Relaxed surfaces of ScVSnB2Ir5 (Pmc21)

Miller indices refer to the conventional cell with roughly a = 3.1 Å, b = 9.3 Å, c = 9.3 Å. A slab's termination, or an adsorbate's site, needn't be the most stable one. Unless it was free, the lattice is the bulk crystal's, which may come from another functional.

A (011) slab (16 B, 40 Ir, 8 Sc, 8 Sn and 8 V atoms, net moment 0.3 μB), relaxed in r2SCAN with the first 28 atoms held:
80
Lattice="6.3447 0 0 0 13.188 0 0 0 28.1273" pbc="T T F"
Ir 1.586 3.988 12.111
Ir 4.759 3.988 12.111
Ir 1.586 12.55 12.142
Ir 4.759 12.55 12.142
B 0 8.184 12.314
B 3.172 8.184 12.314
Ir 1.586 6.829 13.017
Ir 4.759 6.829 13.017
Ir 1.586 9.555 13.027
Ir 4.759 9.555 13.027
V 0 1.547 13.099
V 3.172 1.547 13.099
Sn 0 11.479 14.044
Sn 3.172 11.479 14.044
Sn 0 4.925 14.083
Sn 3.172 4.925 14.083
Ir 1.586 0.261 14.986
Ir 4.759 0.261 14.986
Ir 1.586 2.955 15.001
Ir 4.759 2.955 15.001
Sc 0 8.234 15.051
Sc 3.172 8.234 15.051
B 0 1.591 15.682
B 3.172 1.591 15.682
Ir 1.586 5.937 16.01
Ir 4.759 5.937 16.01
Ir 1.586 10.557 16.011
Ir 4.759 10.557 16.011
Sn 3.172 4.922 7.335
Sn 3.172 11.513 7.36
Ir 1.625 9.588 8.54
Ir 4.719 9.588 8.54
Sc 0 1.654 8.619
Sc 3.172 1.666 8.628
Ir 1.558 6.729 8.637
Ir 4.787 6.729 8.637
B 0 8.21 8.559
B 3.172 8.171 8.927
Ir 1.629 4.022 9.389
Ir 4.716 4.022 9.389
Ir 1.644 12.528 9.351
Ir 4.701 12.528 9.351
Sc 0 10.493 10.615
B 3.172 0.035 10.724
B 3.172 3.308 10.728
B 0 3.367 10.689
V 0 5.894 10.703
Sc 3.172 10.516 10.739
B 0 13.153 10.673
Ir 1.552 1.662 10.777
Ir 4.793 1.662 10.777
V 3.172 5.876 10.828
Ir 1.623 8.147 10.775
Ir 4.722 8.147 10.775
Ir 1.604 1.548 17.27
Ir 4.741 1.548 17.27
Sc 0 3.886 17.346
Sc 3.172 3.919 17.449
B 0 6.628 17.443
Ir 1.609 8.243 17.403
Ir 4.736 8.243 17.403
B 0 9.878 17.435
V 0 12.492 17.368
V 3.172 12.467 17.447
B 3.172 6.572 17.494
B 3.172 9.927 17.476
Ir 1.539 10.583 18.74
Ir 4.806 10.583 18.74
Ir 1.523 5.938 18.788
Ir 4.822 5.938 18.788
B 0 1.58 19.121
B 3.172 1.616 19.212
Ir 1.579 0.14 19.44
Ir 4.765 0.14 19.44
Ir 1.54 3.004 19.5
Ir 4.805 3.004 19.5
V 0 8.246 19.506
V 3.172 8.214 19.462
Sn 0 4.896 20.745
Sn 0 11.497 20.764

A (011) slab (16 B, 40 Ir, 8 Sc, 8 Sn and 8 V atoms), relaxed in r2SCAN with the first 28 atoms held:
80
Lattice="6.3447 0 0 0 13.188 0 0 0 27.1856" pbc="T T F"
Ir 1.586 3.988 11.169
Ir 4.759 3.988 11.169
Ir 1.586 12.55 11.2
Ir 4.759 12.55 11.2
B 0 8.184 11.372
B 3.172 8.184 11.372
Ir 1.586 6.829 12.076
Ir 4.759 6.829 12.076
Ir 1.586 9.555 12.086
Ir 4.759 9.555 12.086
V 0 1.547 12.157
V 3.172 1.547 12.157
Sn 0 4.925 13.142
Sn 3.172 4.925 13.142
Sn 0 11.479 13.102
Sn 3.172 11.479 13.102
Ir 1.586 0.261 14.044
Ir 4.759 0.261 14.044
Ir 1.586 2.955 14.059
Ir 4.759 2.955 14.059
Sc 0 8.234 14.109
Sc 3.172 8.234 14.109
B 0 1.591 14.741
B 3.172 1.591 14.741
Ir 1.586 5.937 15.068
Ir 4.759 5.937 15.068
Ir 1.586 10.557 15.07
Ir 4.759 10.557 15.07
Sc 0 1.665 7.692
Sc 3.172 1.665 7.692
Ir 1.586 6.711 7.744
Ir 4.759 6.711 7.744
Ir 1.586 9.702 7.7
Ir 4.759 9.702 7.7
B 0 8.229 7.802
B 3.172 8.229 7.802
Ir 1.586 12.401 8.422
Ir 4.759 12.401 8.422
Ir 1.586 4.122 8.459
Ir 4.759 4.122 8.459
B 0 3.382 9.685
B 3.172 3.382 9.685
B 0 13.151 9.659
B 3.172 13.151 9.659
Ir 1.586 1.658 9.809
Ir 4.759 1.658 9.809
V 0 5.916 9.833
V 3.172 5.916 9.833
Ir 1.586 8.146 9.842
Ir 4.759 8.146 9.842
Sc 0 10.488 9.806
Sc 3.172 10.488 9.806
Ir 1.586 1.547 16.332
Ir 4.759 1.547 16.332
B 0 6.616 16.448
B 3.172 6.616 16.448
B 0 9.918 16.449
B 3.172 9.918 16.449
Sc 0 3.896 16.485
Sc 3.172 3.896 16.485
Ir 1.586 8.241 16.459
Ir 4.759 8.241 16.459
V 0 12.452 16.544
V 3.172 12.452 16.544
Ir 1.586 5.964 17.842
Ir 4.759 5.964 17.842
Ir 1.586 10.541 17.811
Ir 4.759 10.541 17.811
B 0 1.553 18.124
B 3.172 1.553 18.124
Ir 1.586 0.14 18.552
Ir 4.759 0.14 18.552
Ir 1.586 2.966 18.6
Ir 4.759 2.966 18.6
V 0 8.245 18.552
V 3.172 8.245 18.552
Sn 0 4.916 19.871
Sn 3.172 4.916 19.871
Sn 0 11.441 19.957
Sn 3.172 11.441 19.957
